Relaxed structures: P63/mcm Hf5Si3(0001) on Im-3m W(110)

2 cells of Hf5Si3(0001) on 15 of W(110), with [11-20] along [1-12]; the film is strained by +0.7% and −1.4% in the plane and +0.3% along its normal. The learned potential PET-MAD placed the film on the substrate, for up to three pairs of terminations. DFT then relaxed up to 6 Å on each side of the interface, with the rest of the substrate held and the rest of the film rigid, and the same atoms of each slab alone.

The interface (50 Hf, 30 Si and 90 W atoms), relaxed in r2SCAN+rVV10:
170
Lattice="0 7.7376 0 -13.6782 0 0 0 0 40.32" pbc="T T F"
W -12.765 1.292 7.432
W -10.03 1.292 7.432
W -7.294 1.292 7.432
W -4.559 1.292 7.432
W -1.823 1.292 7.432
W -10.942 3.872 7.432
W -8.206 3.872 7.432
W -5.47 3.872 7.432
W -2.735 3.872 7.432
W 0.001 3.872 7.432
W -11.854 6.451 7.432
W -9.118 6.451 7.432
W -6.382 6.451 7.432
W -3.647 6.451 7.432
W -0.911 6.451 7.432
W -10.941 0.001 9.584
W -8.206 0.001 9.584
W -5.47 0.001 9.584
W -2.734 0.001 9.584
W 0.001 0.001 9.584
W -11.853 2.58 9.584
W -9.118 2.58 9.584
W -6.382 2.58 9.584
W -3.646 2.58 9.584
W -0.911 2.58 9.584
W -12.765 5.16 9.584
W -10.03 5.16 9.584
W -7.294 5.16 9.584
W -4.558 5.16 9.584
W -1.823 5.16 9.584
W -12.766 1.29 11.811
W -10.031 1.29 11.811
W -7.295 1.29 11.811
W -4.559 1.29 11.811
W -1.824 1.29 11.811
W -10.943 3.869 11.811
W -8.207 3.869 11.811
W -5.471 3.869 11.811
W -2.736 3.869 11.811
W 0 3.869 11.811
W -11.854 6.448 11.811
W -9.119 6.448 11.811
W -6.383 6.448 11.811
W -3.647 6.448 11.811
W -0.912 6.448 11.811
W -11.855 2.572 14.04
W -9.115 2.574 14.041
W -3.655 2.596 14.047
W -0.924 2.575 14.037
W -12.769 5.149 14.033
W -10.02 5.151 14.044
W -10.938 7.726 14.033
W -0.007 7.731 14.042
W -8.203 0.001 14.05
W -5.468 0.007 14.057
W -2.743 0.004 14.059
W -6.385 2.59 14.052
W -7.294 5.163 14.052
W -4.559 5.171 14.06
W -1.829 5.163 14.052
W -12.764 1.265 16.237
W -11.855 6.418 16.233
W -10.039 1.254 16.268
W -7.312 1.3 16.293
W -4.576 1.336 16.267
W -1.844 1.294 16.259
W -10.925 3.828 16.264
W -8.199 3.861 16.293
W -5.478 3.91 16.306
W -2.737 3.903 16.309
W -0.006 3.858 16.254
W -9.104 6.436 16.288
W -0.923 6.436 16.311
W -6.387 6.479 16.284
W -3.625 6.463 16.338
W -5.467 0.105 18.442
W -0.869 2.58 18.379
W -12.735 5.05 18.368
W -10.999 7.613 18.423
W -2.74 0.11 18.526
W -11.87 2.462 18.513
W -9.179 2.509 18.502
W -3.653 2.659 18.466
W -10.028 5.094 18.501
W -4.61 5.221 18.53
W -7.292 5.254 18.534
W -0.003 7.727 18.465
W -8.22 0.042 18.568
W -6.446 2.676 18.578
W -1.765 5.147 18.954
Si -13.403 3.701 20.411
Si -8.191 3.808 20.398
Si -10.419 0.84 20.615
Si -6.485 7.146 20.626
Si -3.634 4.074 20.668
Si -1.173 7.253 20.671
Hf -1.991 2.044 20.814
Hf -12.248 6.221 20.773
Hf -5.005 1.739 20.893
Hf -10.752 3.546 20.879
Hf -9.065 6.261 20.862
Hf -3.796 6.741 20.86
Hf -12.894 1.31 21.586
Hf -8.06 1.432 21.574
Hf -6.067 4.719 21.621
Hf -1.466 4.995 21.979
Si -10.571 2.05 23.215
Si -6.347 2.624 23.34
Hf -8.777 4.054 23.284
Si -13.309 6.624 23.328
Si -7.876 6.562 23.317
Hf -5.458 0.102 23.372
Hf -2.094 0.176 23.35
Si -1.023 2.659 23.381
Hf -3.689 3.051 23.406
Hf -12.348 4.113 23.359
Si -3.74 5.778 23.409
Hf -10.605 6.994 23.371
Hf -12.8 1.196 24.631
Hf -8.326 1.198 24.606
Hf -6.028 4.998 24.635
Hf -1.446 5.028 24.722
Si -10.572 0.33 26.075
Hf -1.997 2.15 26.074
Hf -5.464 2.151 26.073
Hf -10.569 3.111 26.073
Si -13.241 3.53 26.075
Si -7.892 3.525 26.072
Si -3.733 4.199 26.075
Hf -12.303 6.02 26.073
Hf -8.836 6.019 26.074
Hf -3.729 6.98 26.073
Si -6.402 7.399 26.075
Si -1.053 7.393 26.072
Hf -12.844 1.167 27.442
Hf -8.296 1.168 27.442
Hf -6.005 5.036 27.442
Hf -1.457 5.036 27.442
Hf -5.475 0.18 28.804
Hf -1.989 0.179 28.801
Si -10.571 2.007 28.794
Si -6.401 2.676 28.802
Si -1.06 2.675 28.801
Hf -3.73 3.097 28.808
Hf -12.314 4.049 28.804
Hf -8.828 4.047 28.801
Si -3.732 5.876 28.794
Si -13.24 6.545 28.802
Si -7.899 6.544 28.801
Hf -10.569 6.966 28.808
Hf -12.843 1.171 30.22
Hf -8.296 1.172 30.22
Hf -6.004 5.039 30.22
Hf -1.456 5.04 30.22
Hf -5.442 2.148 31.416
Hf -2.018 2.149 31.416
Hf -10.567 3.143 31.396
Hf -12.281 6.017 31.416
Hf -8.857 6.018 31.416
Hf -3.727 7.012 31.396
Si -10.568 0.387 31.621
Si -13.278 3.512 31.629
Si -7.857 3.512 31.626
Si -3.729 4.255 31.621
Si -6.438 7.381 31.629
Si -1.018 7.38 31.626
Hf -12.843 1.165 32.951
Hf -8.294 1.167 32.95
Hf -6.004 5.034 32.951
Hf -1.455 5.036 32.95

The strained slab of P63/mcm Hf5Si3(0001) alone (50 Hf and 30 Si atoms), relaxed in r2SCAN+rVV10:
80
Lattice="0 7.7376 0 -13.6782 0 0 0 0 25.6" pbc="T T F"
Si -10.599 0.301 6.603
Si -13.223 3.567 6.564
Si -7.975 3.567 6.565
Si -3.76 4.17 6.603
Si -6.384 7.436 6.564
Si -1.136 7.436 6.565
Hf -5.5 2.174 6.765
Hf -2.021 2.173 6.765
Hf -10.599 3.114 6.769
Hf -12.339 6.042 6.765
Hf -8.86 6.042 6.765
Hf -3.76 6.983 6.769
Hf -12.88 1.185 7.755
Hf -8.317 1.184 7.755
Hf -6.041 5.054 7.755
Hf -1.478 5.053 7.755
Hf -5.488 0.201 9.344
Hf -2.031 0.2 9.344
Si -10.599 2.005 9.312
Si -6.451 2.704 9.313
Si -1.069 2.704 9.312
Hf -12.327 4.069 9.344
Hf -8.87 4.069 9.344
Si -3.76 5.874 9.312
Si -13.29 6.572 9.313
Si -7.908 6.572 9.312
Hf -3.76 3.118 9.356
Hf -10.599 6.987 9.356
Hf -12.869 1.191 10.668
Hf -8.329 1.188 10.668
Hf -6.03 5.06 10.668
Hf -1.49 5.057 10.668
Si -10.601 0.348 12.065
Hf -5.494 2.17 12.064
Hf -2.027 2.168 12.064
Hf -10.598 3.129 12.063
Si -13.271 3.548 12.065
Si -7.921 3.543 12.062
Si -3.762 4.217 12.065
Hf -12.333 6.038 12.064
Hf -8.866 6.037 12.064
Hf -3.759 6.998 12.063
Si -6.431 7.417 12.065
Si -1.082 7.412 12.062
Hf -12.873 1.185 13.432
Hf -8.325 1.186 13.432
Hf -6.034 5.054 13.432
Hf -1.486 5.054 13.432
Hf -5.504 0.199 14.795
Hf -2.018 0.197 14.791
Si -10.6 2.026 14.784
Si -6.431 2.695 14.792
Si -1.089 2.693 14.791
Hf -3.76 3.115 14.798
Hf -12.343 4.067 14.795
Hf -8.857 4.066 14.791
Si -3.761 5.894 14.784
Si -13.27 6.563 14.792
Si -7.928 6.562 14.791
Hf -10.599 6.984 14.798
Hf -12.872 1.189 16.21
Hf -8.325 1.19 16.21
Hf -6.033 5.058 16.21
Hf -1.486 5.059 16.21
Hf -5.471 2.167 17.406
Hf -2.047 2.167 17.406
Hf -10.596 3.161 17.386
Hf -12.31 6.035 17.406
Hf -8.886 6.036 17.406
Hf -3.757 7.03 17.386
Si -10.597 0.405 17.611
Si -13.307 3.53 17.619
Si -7.886 3.53 17.616
Si -3.758 4.274 17.611
Si -6.468 7.399 17.619
Si -1.047 7.399 17.616
Hf -12.873 1.183 18.941
Hf -8.323 1.185 18.94
Hf -6.034 5.052 18.941
Hf -1.484 5.054 18.94

The interface (50 Hf, 30 Si and 90 W atoms), relaxed in r2SCAN+rVV10:
170
Lattice="0 7.7376 0 -13.6782 0 0 0 0 40.32" pbc="T T F"
W -12.765 1.292 7.188
W -10.03 1.292 7.188
W -7.294 1.292 7.188
W -4.559 1.292 7.188
W -1.823 1.292 7.188
W -10.942 3.872 7.188
W -8.206 3.872 7.188
W -5.47 3.872 7.188
W -2.735 3.872 7.188
W 0.001 3.872 7.188
W -11.854 6.451 7.188
W -9.118 6.451 7.188
W -6.382 6.451 7.188
W -3.647 6.451 7.188
W -0.911 6.451 7.188
W -10.941 0.001 9.339
W -8.206 0.001 9.339
W -5.47 0.001 9.339
W -2.734 0.001 9.339
W 0.001 0.001 9.339
W -11.853 2.58 9.339
W -9.118 2.58 9.339
W -6.382 2.58 9.339
W -3.646 2.58 9.339
W -0.911 2.58 9.339
W -12.765 5.16 9.339
W -10.03 5.16 9.339
W -7.294 5.16 9.339
W -4.558 5.16 9.339
W -1.823 5.16 9.339
W -12.766 1.29 11.567
W -10.031 1.29 11.567
W -7.295 1.29 11.567
W -4.559 1.29 11.567
W -1.824 1.29 11.567
W -10.943 3.869 11.567
W -8.207 3.869 11.567
W -5.471 3.869 11.567
W -2.736 3.869 11.567
W 0 3.869 11.567
W -11.854 6.448 11.567
W -9.119 6.448 11.567
W -6.383 6.448 11.567
W -3.647 6.448 11.567
W -0.912 6.448 11.567
W -13.676 0.006 13.809
W -10.946 0.012 13.81
W -11.849 2.592 13.806
W -9.129 2.583 13.793
W -6.383 2.575 13.799
W -3.643 2.579 13.79
W -0.91 2.585 13.795
W -7.3 5.149 13.804
W -4.559 5.147 13.806
W -12.756 5.179 13.809
W -10.03 5.176 13.805
W -1.813 5.158 13.809
W -8.216 7.736 13.806
W -5.473 7.731 13.795
W -2.74 7.719 13.791
W -1.857 1.248 15.982
W -12.765 1.315 16.034
W -7.311 1.308 16.003
W -4.545 1.277 16.017
W -8.228 3.843 16.033
W -5.451 3.85 16.042
W -13.652 3.906 16.025
W -10.911 3.942 16.017
W -2.743 3.875 16.046
W -6.384 6.426 15.998
W -3.636 6.404 16.045
W -10.017 1.32 16.083
W -0.907 6.429 16.068
W -11.85 6.508 16.082
W -9.139 6.47 16.056
W -1.091 2.528 18.015
W -5.434 0.021 18.096
W -11.599 2.76 18.134
W -7.37 4.979 18.128
W -8.212 0.101 18.197
W -6.371 2.502 18.234
W -2.749 7.671 18.246
W -0.035 0.044 18.267
W -10.944 0.167 18.393
W -3.693 2.517 18.352
W -4.512 5.061 18.361
W -12.725 5.238 18.354
W -1.771 5.155 18.388
W -10.023 5.327 18.401
W -8.992 2.606 19.15
Hf -13.294 2.673 19.953
Hf -6.521 6.424 19.973
Si -1.701 1.109 20.298
Si -7.109 1.2 20.424
Si -10.976 1.741 20.711
Si -8.518 4.804 20.671
Si -0.191 5.042 20.845
Hf -4.39 0.804 20.866
Hf -5.946 3.606 20.909
Hf -2.578 3.653 20.858
Hf -9.368 7.389 20.934
Hf -11.155 4.479 20.966
Si -4.239 5.729 20.99
Hf -12.677 7.404 20.952
Hf -1.986 6.668 21.995
Hf -8.85 2.571 22.153
Hf -13.474 2.535 22.37
Hf -6.662 6.521 22.393
Hf -6.053 1.632 23.601
Hf -2.62 1.666 23.623
Si -11.139 3.425 23.614
Si -7.009 4.099 23.625
Si -1.66 4.175 23.554
Hf -4.324 4.55 23.65
Hf -12.876 5.481 23.65
Hf -9.448 5.483 23.617
Si -4.292 7.339 23.555
Si -0.156 0.221 23.663
Si -8.51 0.267 23.663
Hf -11.149 0.664 23.653
Hf -2.064 6.49 24.943
Hf -13.44 2.627 25.015
Hf -8.893 2.619 24.988
Hf -6.577 6.481 25.022
Hf -4.323 0.692 26.364
Si -6.999 1.106 26.363
Si -1.65 1.111 26.366
Si -11.158 1.78 26.366
Hf -6.055 3.6 26.366
Hf -2.588 3.601 26.365
Hf -11.162 4.561 26.364
Si -8.489 4.98 26.366
Si -0.16 4.974 26.363
Si -4.319 5.649 26.366
Hf -12.894 7.469 26.366
Hf -9.427 7.47 26.365
Hf -13.435 2.615 27.731
Hf -6.596 6.484 27.731
Hf -8.883 2.615 27.75
Hf -2.044 6.483 27.75
Si -0.161 0.238 29.1
Si -8.495 0.275 29.109
Hf -11.163 0.674 29.095
Hf -6.059 1.622 29.088
Hf -2.57 1.628 29.098
Si -11.14 3.45 29.092
Si -7 4.107 29.1
Si -1.656 4.144 29.109
Hf -4.324 4.543 29.095
Hf -12.898 5.491 29.088
Hf -9.409 5.497 29.098
Si -4.301 7.319 29.092
Hf -13.433 2.615 30.446
Hf -6.594 6.484 30.446
Hf -8.88 2.626 30.648
Hf -2.041 6.494 30.648
Hf -4.319 0.761 31.649
Hf -11.158 4.63 31.649
Hf -5.999 3.582 31.678
Hf -2.639 3.58 31.679
Hf -9.478 7.449 31.679
Hf -12.838 7.451 31.678
Si -11.199 1.84 31.843
Si -4.36 5.709 31.843
Si -7.006 1.056 31.858
Si -1.587 1.129 31.885
Si -0.167 4.925 31.858
Si -8.426 4.998 31.885
Hf -13.419 2.617 33.168
Hf -6.58 6.485 33.168

The strained slab of P63/mcm Hf5Si3(0001) alone (50 Hf and 30 Si atoms), relaxed in r2SCAN+rVV10:
80
Lattice="0 7.7376 0 -13.6782 0 0 0 0 26.88" pbc="T T F"
Hf -13.405 2.628 6.641
Hf -6.566 6.497 6.641
Si -6.97 1.091 7.889
Si -1.603 1.149 7.854
Si -11.165 1.809 7.889
Si -8.442 5.018 7.854
Si -0.131 4.96 7.889
Si -4.326 5.678 7.889
Hf -6.008 3.606 8.127
Hf -2.58 3.618 8.135
Hf -12.847 7.474 8.127
Hf -9.419 7.487 8.135
Hf -4.301 0.745 8.164
Hf -11.14 4.614 8.164
Hf -8.868 2.645 9.118
Hf -2.029 6.514 9.118
Hf -13.411 2.623 9.34
Hf -6.572 6.492 9.34
Si -8.465 0.299 10.689
Si -0.155 0.252 10.696
Hf -11.143 0.693 10.713
Hf -6.037 1.638 10.713
Hf -2.558 1.647 10.702
Si -11.12 3.463 10.698
Si -6.994 4.121 10.696
Si -1.626 4.168 10.689
Hf -4.304 4.562 10.713
Hf -12.877 5.506 10.713
Hf -9.397 5.516 10.702
Si -4.28 7.332 10.698
Hf -13.413 2.628 12.064
Hf -8.872 2.636 12.055
Hf -6.574 6.497 12.064
Hf -2.033 6.505 12.055
Hf -4.305 0.706 13.439
Si -6.981 1.12 13.438
Si -1.632 1.125 13.441
Si -11.14 1.794 13.441
Hf -6.037 3.614 13.441
Hf -2.57 3.615 13.44
Hf -11.144 4.575 13.439
Si -8.471 4.994 13.441
Si -0.142 4.989 13.438
Si -4.301 5.663 13.441
Hf -12.876 7.483 13.441
Hf -9.409 7.484 13.44
Hf -13.417 2.63 14.806
Hf -8.865 2.629 14.825
Hf -6.578 6.498 14.806
Hf -2.026 6.497 14.825
Si -8.477 0.289 16.184
Si -0.143 0.252 16.175
Hf -11.145 0.688 16.171
Hf -6.041 1.636 16.163
Hf -2.552 1.642 16.174
Si -11.122 3.464 16.167
Si -6.982 4.121 16.175
Si -1.638 4.158 16.184
Hf -4.306 4.557 16.171
Hf -12.88 5.505 16.163
Hf -9.391 5.511 16.174
Si -4.283 7.333 16.167
Hf -13.415 2.629 17.522
Hf -6.576 6.498 17.522
Hf -8.862 2.64 17.724
Hf -2.023 6.508 17.724
Hf -4.301 0.775 18.724
Hf -11.14 4.644 18.724
Hf -5.981 3.596 18.753
Hf -2.621 3.594 18.754
Hf -12.82 7.465 18.753
Hf -9.46 7.463 18.754
Si -6.988 1.07 18.933
Si -11.181 1.854 18.918
Si -0.149 4.939 18.933
Si -4.342 5.723 18.918
Si -1.569 1.143 18.96
Si -8.408 5.011 18.96
Hf -13.401 2.631 20.243
Hf -6.562 6.499 20.243

The interface (50 Hf, 30 Si and 90 W atoms), relaxed in r2SCAN+rVV10:
170
Lattice="0 7.7376 0 -13.6782 0 0 0 0 38.4" pbc="T T F"
W -12.765 1.292 6.613
W -10.03 1.292 6.613
W -7.294 1.292 6.613
W -4.559 1.292 6.613
W -1.823 1.292 6.613
W -10.942 3.872 6.613
W -8.206 3.872 6.613
W -5.47 3.872 6.613
W -2.735 3.872 6.613
W 0.001 3.872 6.613
W -11.854 6.451 6.613
W -9.118 6.451 6.613
W -6.382 6.451 6.613
W -3.647 6.451 6.613
W -0.911 6.451 6.613
W -10.941 0.001 8.764
W -8.206 0.001 8.764
W -5.47 0.001 8.764
W -2.734 0.001 8.764
W 0.001 0.001 8.764
W -11.853 2.58 8.764
W -9.118 2.58 8.764
W -6.382 2.58 8.764
W -3.646 2.58 8.764
W -0.911 2.58 8.764
W -12.765 5.16 8.764
W -10.03 5.16 8.764
W -7.294 5.16 8.764
W -4.558 5.16 8.764
W -1.823 5.16 8.764
W -12.766 1.29 10.992
W -10.031 1.29 10.992
W -7.295 1.29 10.992
W -4.559 1.29 10.992
W -1.824 1.29 10.992
W -10.943 3.869 10.992
W -8.207 3.869 10.992
W -5.471 3.869 10.992
W -2.736 3.869 10.992
W 0 3.869 10.992
W -11.854 6.448 10.992
W -9.119 6.448 10.992
W -6.383 6.448 10.992
W -3.647 6.448 10.992
W -0.912 6.448 10.992
W -13.676 0.003 13.22
W -10.949 0.004 13.216
W -8.202 0.009 13.233
W -2.736 0 13.233
W -11.856 2.583 13.223
W -9.112 2.585 13.223
W -6.381 2.577 13.235
W -3.651 2.577 13.215
W -0.907 2.587 13.23
W -12.77 5.159 13.231
W -10.026 5.16 13.223
W -7.289 5.164 13.228
W -4.566 5.16 13.236
W -1.82 5.159 13.222
W -5.476 7.735 13.223
W -10.034 1.315 15.424
W -1.807 1.296 15.432
W -8.169 3.88 15.446
W -2.733 3.868 15.433
W -3.667 6.447 15.447
W -9.121 6.473 15.432
W -12.779 1.313 15.471
W -7.271 1.289 15.495
W -4.575 1.279 15.465
W -13.649 3.873 15.496
W -10.969 3.867 15.454
W -5.471 3.858 15.484
W -11.869 6.438 15.459
W -0.899 6.446 15.458
W -6.391 6.464 15.508
W -10.043 5.077 17.548
W -0.007 0.035 17.638
W -10.98 0.121 17.557
W -3.648 2.443 17.563
W -9.117 2.542 17.556
W -1.837 5.095 17.573
W -2.759 7.718 17.643
W -8.261 0.006 17.732
W -0.883 2.595 17.746
W -7.291 5.224 17.688
W -4.564 5.208 17.691
W -11.859 2.643 17.826
W -5.518 7.707 17.812
W -6.295 2.575 17.855
W -12.725 5.213 17.867
Si -9.968 1.426 19.75
Hf -8.22 3.685 19.744
Hf -3.336 3.854 19.71
Hf -10.143 6.488 19.704
Hf -1.322 6.519 19.726
Si -1.808 1.483 19.874
Hf -12.677 1.085 20.205
Hf -4.189 0.364 20.438
Hf -7.405 0.406 20.584
Si -5.791 2.619 20.791
Hf -0.447 3.849 20.786
Hf -5.816 5.405 20.811
Si -12.589 6.141 21.035
Hf -10.986 3.867 21.058
Si -8.457 5.7 21.527
Si -3.12 5.756 21.51
Hf -3.42 3.121 22.295
Hf -10.381 7.51 22.251
Hf -1.169 7.539 22.264
Hf -8.078 3.163 22.366
Hf -5.768 1.368 23.624
Si -9.903 4.886 23.627
Si -1.631 4.882 23.58
Si -5.751 4.151 23.674
Si -12.602 0.296 23.791
Si -8.461 0.976 23.795
Si -3.07 0.99 23.817
Hf -0.581 2.416 23.836
Hf -12.607 5.282 23.798
Hf -10.946 2.416 23.887
Hf -7.447 6.231 23.882
Hf -4.086 6.244 23.888
Hf -3.489 3.345 25.11
Hf -8.034 3.35 25.11
Hf -10.328 7.213 25.11
Hf -1.195 7.219 25.11
Hf -7.494 0.463 26.478
Hf -4.027 0.461 26.478
Hf -12.598 1.422 26.477
Si -9.922 1.836 26.476
Si -1.593 1.841 26.478
Si -5.763 2.51 26.479
Hf -10.866 4.33 26.478
Hf -0.655 4.331 26.478
Hf -5.759 5.291 26.477
Si -8.432 5.71 26.478
Si -3.083 5.704 26.476
Si -12.602 6.379 26.479
Hf -8.038 3.343 27.864
Hf -3.486 3.345 27.864
Hf -10.325 7.214 27.864
Hf -1.199 7.212 27.864
Si -12.602 0.299 29.22
Si -8.439 0.99 29.233
Si -3.087 0.987 29.228
Hf -5.762 1.394 29.172
Hf -10.865 2.355 29.17
Hf -0.664 2.356 29.176
Si -5.763 4.168 29.22
Si -9.926 4.856 29.228
Si -1.6 4.859 29.233
Hf -12.601 5.263 29.172
Hf -7.503 6.224 29.176
Hf -4.025 6.223 29.17
Hf -3.482 3.348 30.737
Hf -8.044 3.35 30.738
Hf -10.321 7.217 30.737
Hf -1.205 7.219 30.738
Hf -7.44 0.44 31.809
Hf -4.082 0.444 31.81
Hf -12.599 1.498 31.778
Si -5.764 2.51 31.848
Hf -10.921 4.312 31.81
Hf -0.601 4.309 31.809
Hf -5.76 5.367 31.778
Si -12.603 6.379 31.848
Si -9.946 1.852 31.872
Si -1.574 1.852 31.883
Si -8.413 5.721 31.883
Si -3.107 5.721 31.872

The strained slab of P63/mcm Hf5Si3(0001) alone (50 Hf and 30 Si atoms), relaxed in r2SCAN+rVV10:
80
Lattice="0 7.7376 0 -13.6782 0 0 0 0 25.6" pbc="T T F"
Hf -8.343 3.862 6.674
Hf -3.707 3.863 6.674
Hf -10.546 7.727 6.673
Hf -1.504 7.726 6.674
Si -6.025 3.095 7.896
Si -12.864 6.963 7.896
Si -10.162 2.353 7.962
Si -1.888 2.353 7.96
Si -8.727 6.222 7.965
Si -3.323 6.222 7.966
Hf -7.728 0.994 8.196
Hf -4.322 0.994 8.196
Hf -11.16 4.862 8.195
Hf -0.89 4.863 8.195
Hf -12.864 1.975 8.252
Hf -6.025 5.844 8.252
Hf -10.606 0.019 9.401
Hf -1.444 0.019 9.401
Hf -8.284 3.887 9.401
Hf -3.767 3.887 9.401
Si -12.864 0.866 10.835
Si -8.7 1.53 10.805
Si -3.351 1.529 10.803
Hf -6.025 1.954 10.803
Hf -11.131 2.903 10.818
Hf -0.919 2.904 10.818
Si -6.025 4.735 10.835
Si -10.19 5.397 10.803
Si -1.861 5.398 10.805
Hf -12.864 5.822 10.803
Hf -7.758 6.773 10.818
Hf -4.292 6.772 10.818
Hf -10.592 0.015 12.169
Hf -1.459 0.021 12.17
Hf -8.298 3.889 12.17
Hf -3.753 3.884 12.169
Hf -7.758 1.002 13.537
Hf -4.291 1 13.538
Hf -12.862 1.962 13.536
Si -10.186 2.375 13.535
Si -1.857 2.38 13.538
Si -6.027 3.05 13.538
Hf -11.13 4.869 13.538
Hf -0.919 4.87 13.537
Hf -6.023 5.83 13.536
Si -8.696 6.249 13.538
Si -3.347 6.244 13.535
Si -12.866 6.918 13.538
Hf -10.589 0.016 14.923
Hf -1.463 0.014 14.924
Hf -8.302 3.883 14.924
Hf -3.75 3.885 14.923
Hf -6.026 1.933 16.231
Hf -11.129 2.894 16.23
Hf -0.928 2.895 16.236
Hf -12.865 5.802 16.231
Hf -7.767 6.764 16.236
Hf -4.29 6.763 16.23
Si -12.866 0.839 16.279
Si -8.703 1.53 16.292
Si -3.351 1.527 16.288
Si -6.027 4.707 16.279
Si -10.19 5.396 16.288
Si -1.864 5.399 16.292
Hf -10.585 0.019 17.797
Hf -1.469 0.021 17.798
Hf -8.308 3.89 17.798
Hf -3.746 3.887 17.797
Hf -12.863 2.037 18.837
Hf -6.024 5.906 18.837
Hf -7.704 0.979 18.869
Hf -4.346 0.983 18.869
Si -10.21 2.391 18.931
Si -1.838 2.392 18.942
Si -6.028 3.049 18.907
Hf -0.865 4.848 18.869
Hf -11.185 4.852 18.869
Si -8.677 6.26 18.942
Si -3.371 6.26 18.931
Si -12.867 6.918 18.907
